Relaxed structures from a DFT study of H on N's site at the perfect basal screw dislocation in GaN (P63mc)

They can include metastable forms and reference structures, such as a clean host or a free molecule. Learned potentials proposed many of the starting structures, and made any amorphous part.

The defect in the dipole's cell (Ga288HN287, charge -1), relaxed in r2SCAN:
576
Lattice="16.6421 -15.5336 1.5917 16.5744 15.5336 -1.592 0 0 12.7345" pbc="T T T"
N 23.259 7.473 -0.651
Ga 10.364 8.087 -0.639
Ga 23.25 5.537 -0.528
N 12.206 7.453 -0.481
Ga 21.42 8.106 -0.497
N 21.43 10.054 -0.487
Ga 12.21 10.672 -0.504
N 21.418 4.887 -0.37
Ga 12.22 5.501 -0.418
N 17.737 7.46 -0.399
Ga 15.896 8.094 -0.399
N 15.898 10.044 -0.411
Ga 17.737 10.684 -0.399
N 15.906 4.865 -0.307
Ga 17.74 5.51 -0.31
N 17.732 12.634 -0.33
Ga 15.892 13.269 -0.315
N 12.207 2.262 -0.179
Ga 21.364 2.939 -0.175
N 17.73 2.276 -0.118
Ga 15.895 2.915 -0.136
N 15.932 -0.318 0.142
Ga 17.761 0.328 0.12
N 21.44 -0.316 0.221
Ga 12.24 0.317 0.185
N 3.856 2.276 0.2
Ga 29.727 2.921 0.175
N 17.77 -2.902 0.324
Ga 15.93 -2.268 0.302
Ga 23.246 0.349 0.317
N 12.246 -2.922 0.395
Ga 21.459 -2.268 0.419
N 10.43 -0.326 0.381
Ga 10.413 -2.269 0.538
N 25.981 2.236 0.494
Ga 23.308 -4.846 0.644
N 23.297 -2.889 0.614
Ga 7.611 2.902 0.557
N 7.613 4.853 0.606
N 10.401 -5.503 0.664
Ga 26.03 5.53 0.695
N 27.011 -5.493 0.916
Ga 6.699 -4.845 0.948
N 9.43 7.443 0.94
Ga 24.194 8.109 0.918
N 6.689 -2.891 0.968
Ga 27.02 -2.272 1.023
N 24.212 4.869 1.036
Ga 9.444 5.489 0.96
N 20.496 7.469 1.112
Ga 13.134 8.086 1.118
N 13.138 10.035 1.093
Ga 20.502 10.686 1.121
N 28.854 -2.914 1.176
Ga 4.853 -2.267 1.175
N 27.036 -0.331 1.158
N 9.394 2.248 1.245
Ga 24.209 2.912 1.17
N 13.149 4.859 1.199
Ga 20.492 5.523 1.222
N 14.975 7.454 1.193
Ga 18.656 8.1 1.188
N 18.661 10.049 1.186
Ga 14.975 10.676 1.183
Ga 6.645 0.352 1.313
N 18.66 4.874 1.292
Ga 14.982 5.503 1.271
N 14.977 12.625 1.263
Ga 18.658 13.271 1.27
N 4.836 -0.317 1.385
N 32.531 -0.314 1.428
Ga 28.843 0.321 1.38
N 20.455 2.277 1.441
Ga 13.137 2.911 1.403
Ga 1.145 0.33 1.465
N 14.971 2.27 1.471
Ga 18.635 2.923 1.463
N 14.979 -13.26 1.701
Ga 18.676 -12.61 1.739
N 18.68 -0.317 1.741
Ga 15.001 0.321 1.717
N 13.177 -0.324 1.792
Ga 20.504 0.336 1.766
N 28.817 2.268 1.762
Ga 4.794 2.927 1.832
N 18.695 -10.66 1.904
Ga 15.014 -10.028 1.917
N 15.01 -2.908 1.911
Ga 18.69 -2.267 1.911
N 13.176 -10.669 1.99
Ga 20.533 -10.021 1.992
N 15.006 -8.078 1.993
Ga 18.693 -7.438 2.005
N 18.696 -5.488 1.998
Ga 15.009 -4.857 1.996
N 20.527 -2.903 2.009
Ga 13.17 -2.273 1.959
N 24.281 -0.306 2.015
Ga 9.445 0.32 1.964
N 6.589 2.243 2.02
Ga 27.001 2.924 2.011
N 20.532 -8.072 2.089
Ga 13.168 -7.441 2.067
N 13.171 -5.495 2.082
Ga 20.537 -4.855 2.068
N 9.464 -2.905 2.173
Ga 24.245 -2.256 2.216
N 27 4.869 2.218
Ga 6.663 5.487 2.187
N 9.455 -8.065 2.263
Ga 24.234 -7.451 2.293
N 24.24 -5.496 2.256
Ga 9.472 -4.853 2.27
N 7.63 -5.477 2.525
Ga 26.078 -4.86 2.497
N 23.263 7.452 2.527
Ga 10.365 8.078 2.545
N 26.068 -2.91 2.571
Ga 7.639 -2.254 2.55
N 10.389 4.85 2.594
Ga 23.266 5.498 2.638
Ga 26.052 0.331 2.75
N 12.208 7.448 2.703
Ga 21.427 8.1 2.689
N 21.432 10.051 2.698
Ga 12.21 10.664 2.679
N 3.921 -2.897 2.767
Ga 29.78 -2.273 2.796
N 7.686 -0.311 2.756
N 23.198 2.247 2.839
Ga 10.378 2.906 2.835
N 21.427 4.878 2.808
Ga 12.22 5.498 2.767
N 17.737 7.459 2.787
Ga 15.897 8.091 2.786
N 15.901 10.04 2.774
Ga 17.739 10.682 2.787
N 29.789 -0.324 2.947
N 15.904 4.864 2.878
Ga 17.738 5.51 2.878
N 17.738 12.631 2.855
Ga 15.9 13.265 2.87
N 2.077 -0.313 3.032
Ga 3.902 0.341 3.024
Ga 31.612 0.321 3.042
N 12.207 2.262 3.006
Ga 21.401 2.927 2.989
N 17.72 2.274 3.074
Ga 15.89 2.915 3.052
N 17.753 -13.257 3.306
Ga 15.923 -12.616 3.309
N 15.926 -0.318 3.329
Ga 17.754 0.327 3.309
N 21.443 -0.321 3.397
Ga 12.241 0.316 3.37
N 3.86 2.276 3.383
Ga 29.766 2.914 3.356
N 15.938 -10.667 3.492
Ga 17.774 -10.024 3.503
N 17.767 -2.903 3.511
Ga 15.928 -2.268 3.488
Ga 23.256 0.34 3.483
N 25.997 2.243 3.53
N 21.461 -10.656 3.586
Ga 12.256 -10.023 3.612
N 17.77 -8.074 3.59
Ga 15.931 -7.44 3.585
N 15.933 -5.491 3.59
Ga 17.772 -4.854 3.583
N 12.247 -2.916 3.58
Ga 21.459 -2.273 3.6
N 10.43 -0.324 3.566
N 12.24 -8.075 3.668
Ga 21.464 -7.444 3.696
N 21.466 -5.492 3.675
Ga 12.245 -4.861 3.681
Ga 10.412 -2.268 3.724
Ga 7.609 2.902 3.742
Ga 10.4 -7.438 3.837
Ga 23.306 -4.854 3.826
N 23.294 -2.901 3.793
N 7.612 4.853 3.791
N 23.3 -8.092 3.863
N 10.405 -5.49 3.852
Ga 26.05 5.502 3.852
N 27.013 -5.506 4.099
Ga 6.697 -4.839 4.138
Ga 9.443 5.488 4.145
N 9.43 7.441 4.125
Ga 24.199 8.092 4.094
N 6.688 -2.887 4.155
Ga 27.02 -2.276 4.199
N 24.226 4.849 4.21
N 27.042 -0.336 4.311
Ga 24.239 2.891 4.305
N 20.499 7.463 4.295
Ga 13.135 8.082 4.302
N 13.141 10.029 4.277
Ga 20.503 10.683 4.306
N 28.855 -2.924 4.359
Ga 4.852 -2.266 4.361
N 9.393 2.248 4.429
N 13.149 4.859 4.385
Ga 20.501 5.514 4.401
N 14.976 7.451 4.379
Ga 18.66 8.097 4.372
N 18.662 10.047 4.372
Ga 14.977 10.672 4.367
N 14.982 12.619 4.445
Ga 6.644 0.352 4.499
N 18.665 4.871 4.475
Ga 14.983 5.501 4.457
Ga 18.657 13.269 4.458
N 4.834 -0.316 4.571
N 32.546 -0.32 4.613
Ga 28.851 0.309 4.553
N 20.47 2.273 4.613
Ga 13.137 2.911 4.59
Ga 18.648 2.92 4.642
Ga 1.154 0.329 4.651
N 14.971 2.27 4.66
N 15.017 -13.265 4.889
Ga 18.681 -12.61 4.922
N 18.685 -0.317 4.924
Ga 15.001 0.321 4.905
Ga 20.511 0.334 4.946
N 28.835 2.254 4.919
N 13.176 -0.324 4.979
Ga 4.792 2.926 5.018
N 18.696 -10.66 5.089
Ga 15.021 -10.027 5.101
N 15.009 -2.909 5.097
Ga 13.17 -2.273 5.147
Ga 18.692 -2.267 5.095
Ga 9.444 0.32 5.148
Ga 27.02 2.92 5.084
N 13.189 -10.672 5.17
Ga 20.534 -10.021 5.177
N 15.01 -8.078 5.177
Ga 18.694 -7.438 5.19
N 18.696 -5.488 5.183
Ga 15.01 -4.858 5.182
N 20.529 -2.905 5.192
N 24.279 -0.323 5.178
N 6.587 2.243 5.205
N 20.533 -8.072 5.275
Ga 13.171 -7.443 5.253
N 13.172 -5.497 5.267
Ga 20.538 -4.857 5.252
N 9.461 -8.083 5.439
N 24.238 -5.501 5.439
N 9.462 -2.907 5.359
Ga 24.245 -2.267 5.391
N 27.014 4.856 5.383
Ga 6.662 5.488 5.373
Ga 24.233 -7.454 5.477
Ga 9.472 -4.856 5.458
N 7.632 -5.489 5.706
Ga 26.077 -4.87 5.675
N 26.066 -2.927 5.741
Ga 7.64 -2.254 5.736
N 23.269 7.44 5.706
Ga 10.364 8.081 5.731
N 10.389 4.851 5.779
Ga 23.277 5.485 5.807
N 7.685 -0.311 5.941
Ga 26.058 0.317 5.889
N 12.207 7.45 5.889
Ga 21.433 8.092 5.871
N 21.435 10.045 5.882
Ga 12.214 10.659 5.863
N 3.921 -2.9 5.953
Ga 29.786 -2.282 5.975
N 23.197 2.235 6.012
Ga 10.377 2.907 6.019
N 21.433 4.874 5.988
Ga 12.22 5.499 5.952
N 17.738 7.457 5.971
Ga 15.898 8.09 5.971
N 15.899 10.04 5.961
Ga 17.737 10.681 5.972
N 17.733 12.631 6.041
N 29.809 -0.337 6.115
N 15.908 4.863 6.063
Ga 17.743 5.507 6.061
Ga 15.892 13.265 6.057
N 2.074 -0.314 6.223
Ga 3.9 0.341 6.212
Ga 31.622 0.32 6.22
N 12.206 2.262 6.191
Ga 15.899 2.913 6.237
Ga 21.411 2.922 6.163
N 17.735 2.274 6.259
N 17.767 -13.259 6.493
Ga 15.94 -12.616 6.497
N 15.932 -0.318 6.514
Ga 17.762 0.326 6.494
N 25.989 2.235 6.548
Ga 29.766 2.907 6.521
N 21.448 -0.325 6.577
Ga 12.24 0.317 6.555
N 3.857 2.276 6.571
N 15.94 -10.667 6.679
Ga 17.775 -10.024 6.69
N 17.77 -2.903 6.696
Ga 15.93 -2.269 6.673
N 10.43 -0.326 6.75
Ga 23.266 0.333 6.65
N 21.461 -10.656 6.771
Ga 12.262 -10.031 6.79
N 12.243 -8.083 6.849
N 17.771 -8.074 6.776
Ga 15.931 -7.443 6.771
N 15.934 -5.493 6.775
Ga 17.773 -4.854 6.768
N 12.245 -2.924 6.765
Ga 21.464 -2.273 6.782
Ga 21.465 -7.442 6.881
N 21.468 -5.489 6.861
Ga 12.242 -4.873 6.868
Ga 10.413 -2.27 6.908
Ga 7.609 2.902 6.926
N 23.301 -8.091 7.05
Ga 10.398 -7.465 7.022
N 10.402 -5.509 7.037
Ga 23.31 -4.851 7.011
N 23.301 -2.897 6.978
N 7.612 4.854 6.975
Ga 26.067 5.431 7.043
N 27.012 -5.501 7.286
Ga 6.701 -4.849 7.32
N 6.69 -2.894 7.339
Ga 9.443 5.49 7.329
N 9.43 7.444 7.31
Ga 24.21 8.073 7.273
Ga 27.029 -2.3 7.36
N 27.079 -0.388 7.42
Ga 24.269 2.889 7.444
N 24.223 4.839 7.389
N 28.866 -2.934 7.541
Ga 4.854 -2.269 7.544
N 20.501 7.459 7.477
Ga 13.133 8.087 7.489
N 13.135 10.036 7.469
Ga 20.504 10.681 7.488
N 9.393 2.248 7.613
N 13.149 4.859 7.568
Ga 14.983 5.502 7.639
Ga 20.505 5.509 7.58
N 14.974 7.453 7.563
Ga 18.662 8.095 7.554
N 18.663 10.046 7.555
Ga 14.972 10.676 7.552
N 14.969 12.625 7.633
Ga 18.657 13.269 7.64
Ga 28.871 0.291 7.712
Ga 6.644 0.351 7.683
N 18.67 4.868 7.659
N 4.836 -0.318 7.755
N 32.53 -0.318 7.808
Ga 1.143 0.328 7.84
N 14.972 2.27 7.841
N 20.499 2.272 7.803
Ga 13.138 2.912 7.772
Ga 18.664 2.917 7.829
N 15.023 -13.267 8.065
Ga 18.677 -12.612 8.114
N 18.697 -0.315 8.11
Ga 15.002 0.321 8.087
Ga 20.529 0.33 8.131
N 28.866 2.232 8.073
N 13.177 -0.325 8.161
Ga 4.793 2.926 8.203
N 18.696 -10.661 8.276
Ga 15.013 -10.034 8.289
N 15.008 -2.913 8.28
Ga 13.17 -2.274 8.329
Ga 18.697 -2.266 8.279
N 24.3 -0.304 8.346
Ga 9.444 0.32 8.332
Ga 26.964 2.643 8.271
N 13.18 -10.682 8.356
Ga 20.533 -10.021 8.363
N 15.007 -8.084 8.363
Ga 13.162 -7.465 8.442
Ga 18.695 -7.438 8.375
N 18.699 -5.487 8.368
Ga 15.006 -4.864 8.366
Ga 20.541 -4.851 8.438
N 20.536 -2.898 8.38
N 6.588 2.243 8.389
N 20.534 -8.071 8.459
N 13.169 -5.512 8.454
N 9.463 -2.911 8.542
N 9.469 -8.132 8.628
N 24.243 -5.492 8.625
Ga 9.472 -4.861 8.639
Ga 24.259 -2.245 8.57
N 26.964 4.694 8.6
Ga 6.663 5.49 8.556
Ga 24.235 -7.448 8.661
N 7.636 -5.503 8.887
Ga 26.081 -4.853 8.864
N 26.076 -2.902 8.93
Ga 7.64 -2.256 8.918
N 23.266 7.445 8.885
Ga 10.364 8.086 8.915
Ga 26.133 0.413 8.95
N 10.389 4.851 8.962
Ga 23.269 5.494 8.983
Ga 12.2 10.682 9.048
N 3.92 -2.901 9.135
N 7.686 -0.313 9.124
Ga 12.219 5.5 9.135
N 12.204 7.451 9.072
Ga 21.431 8.095 9.051
N 15.898 10.043 9.143
N 21.434 10.046 9.064
Ga 29.77 -2.275 9.165
N 23.302 2.268 9.247
Ga 10.378 2.907 9.202
N 15.908 4.864 9.245
N 21.434 4.869 9.172
Ga 17.743 5.508 9.241
N 17.737 7.458 9.152
Ga 15.897 8.093 9.154
Ga 17.737 10.682 9.154
N 17.731 12.633 9.223
Ga 15.891 13.269 9.238
N 29.764 -0.326 9.327
Ga 21.441 2.919 9.348
N 2.074 -0.315 9.405
Ga 3.9 0.34 9.394
Ga 31.59 0.322 9.414
N 12.206 2.262 9.373
N 17.732 2.274 9.435
Ga 15.898 2.914 9.417
N 17.749 -13.259 9.684
Ga 15.913 -12.624 9.69
N 15.933 -0.319 9.695
Ga 12.24 0.317 9.737
Ga 17.763 0.326 9.674
Ga 29.697 2.905 9.716
N 21.484 -0.304 9.765
Ga 23.322 0.35 9.843
N 3.856 2.276 9.754
N 15.934 -10.674 9.866
Ga 17.77 -10.027 9.874
N 12.245 -2.923 9.947
N 17.771 -2.902 9.878
Ga 15.93 -2.27 9.855
N 10.43 -0.326 9.932
N 21.462 -10.656 9.955
Ga 12.214 -10.095 9.978
N 12.224 -8.126 10.035
N 17.769 -8.076 9.959
Ga 15.929 -7.445 9.954
N 15.934 -5.495 9.958
N 21.474 -5.485 10.044
Ga 12.241 -4.87 10.047
Ga 17.773 -4.853 9.95
Ga 21.475 -2.259 9.966
Ga 21.467 -7.439 10.064
Ga 10.412 -2.27 10.09
Ga 7.61 2.903 10.109
N 23.302 -8.088 10.233
Ga 10.395 -7.465 10.197
N 10.403 -5.511 10.217
Ga 23.313 -4.84 10.194
N 23.312 -2.881 10.162
N 7.613 4.854 10.158
Ga 26.037 5.461 10.205
N 27.009 -5.495 10.471
Ga 6.702 -4.852 10.499
N 6.69 -2.897 10.52
Ga 9.443 5.491 10.512
N 9.43 7.445 10.493
Ga 24.2 8.081 10.457
Ga 26.994 -2.223 10.556
N 24.183 4.907 10.599
N 13.134 10.042 10.642
N 28.829 -2.898 10.729
Ga 4.854 -2.269 10.726
N 26.98 -0.256 10.681
H 25.678 2.585 10.671
N 14.973 7.455 10.745
N 20.5 7.463 10.659
Ga 13.133 8.091 10.668
Ga 18.66 8.097 10.736
N 18.662 10.047 10.737
Ga 14.971 10.681 10.733
Ga 20.502 10.685 10.669
N 9.393 2.248 10.796
Ga 24.052 2.997 10.837
N 13.149 4.86 10.751
N 18.667 4.872 10.841
Ga 14.982 5.504 10.821
Ga 20.502 5.514 10.762
N 14.965 12.632 10.813
Ga 18.656 13.271 10.821
N 4.837 -0.319 10.937
Ga 28.8 0.333 10.919
Ga 6.645 0.352 10.865
N 32.528 -0.315 10.985
Ga 1.141 0.33 11.019
N 14.972 2.27 11.022
N 20.487 2.281 10.976
Ga 13.138 2.912 10.954
Ga 18.655 2.921 11.003
N 14.971 -13.264 11.269
Ga 18.675 -12.612 11.295
N 13.177 -0.325 11.343
N 18.698 -0.313 11.289
Ga 15.002 0.321 11.268
Ga 20.528 0.339 11.306
N 28.701 2.29 11.307
Ga 4.794 2.927 11.384
N 13.167 -10.686 11.548
N 18.695 -10.661 11.458
Ga 15.003 -10.036 11.466
Ga 20.533 -10.02 11.545
N 15.002 -8.085 11.543
N 18.7 -5.487 11.549
Ga 15.006 -4.862 11.547
N 15.008 -2.912 11.462
Ga 13.17 -2.274 11.511
Ga 18.697 -2.264 11.46
Ga 9.445 0.32 11.514
N 20.533 -8.07 11.641
Ga 13.16 -7.46 11.61
Ga 18.694 -7.438 11.557
N 13.169 -5.509 11.63
Ga 20.541 -4.85 11.618
N 20.537 -2.897 11.556
N 24.276 -0.284 11.589
N 6.588 2.243 11.571
N 9.463 -2.91 11.723
Ga 26.936 3.005 11.736
Ga 6.663 5.49 11.738
N 9.461 -8.112 11.802
Ga 24.236 -7.445 11.844
N 24.243 -5.487 11.808
Ga 9.471 -4.86 11.819
Ga 24.243 -2.243 11.77
N 26.981 4.91 11.799
Ga 26.079 -4.843 12.044
N 7.633 -5.497 12.072
N 26.069 -2.887 12.118
Ga 7.64 -2.256 12.1
N 10.39 4.851 12.144
N 3.92 -2.898 12.317
Ga 29.767 -2.258 12.342
N 7.686 -0.312 12.306
Ga 26.042 0.319 12.332
N 23.159 2.269 12.447
Ga 10.379 2.907 12.385
N 29.763 -0.303 12.492
N 2.074 -0.313 12.585
Ga 3.9 0.341 12.575
Ga 31.595 0.324 12.589
N 17.746 -13.257 12.862
Ga 15.913 -12.616 12.863
N 15.932 -10.668 13.044
N 21.462 -10.656 13.137
Ga 17.769 -10.024 13.054
N 17.768 -8.074 13.14
Ga 15.927 -7.443 13.134
N 15.932 -5.493 13.14
Ga 17.772 -4.853 13.132
Ga 12.253 -10.02 13.162
N 12.237 -8.077 13.219
Ga 21.465 -7.441 13.247
N 21.469 -5.487 13.226
Ga 12.242 -4.869 13.228
N 23.301 -8.089 13.414
Ga 10.392 -7.455 13.378
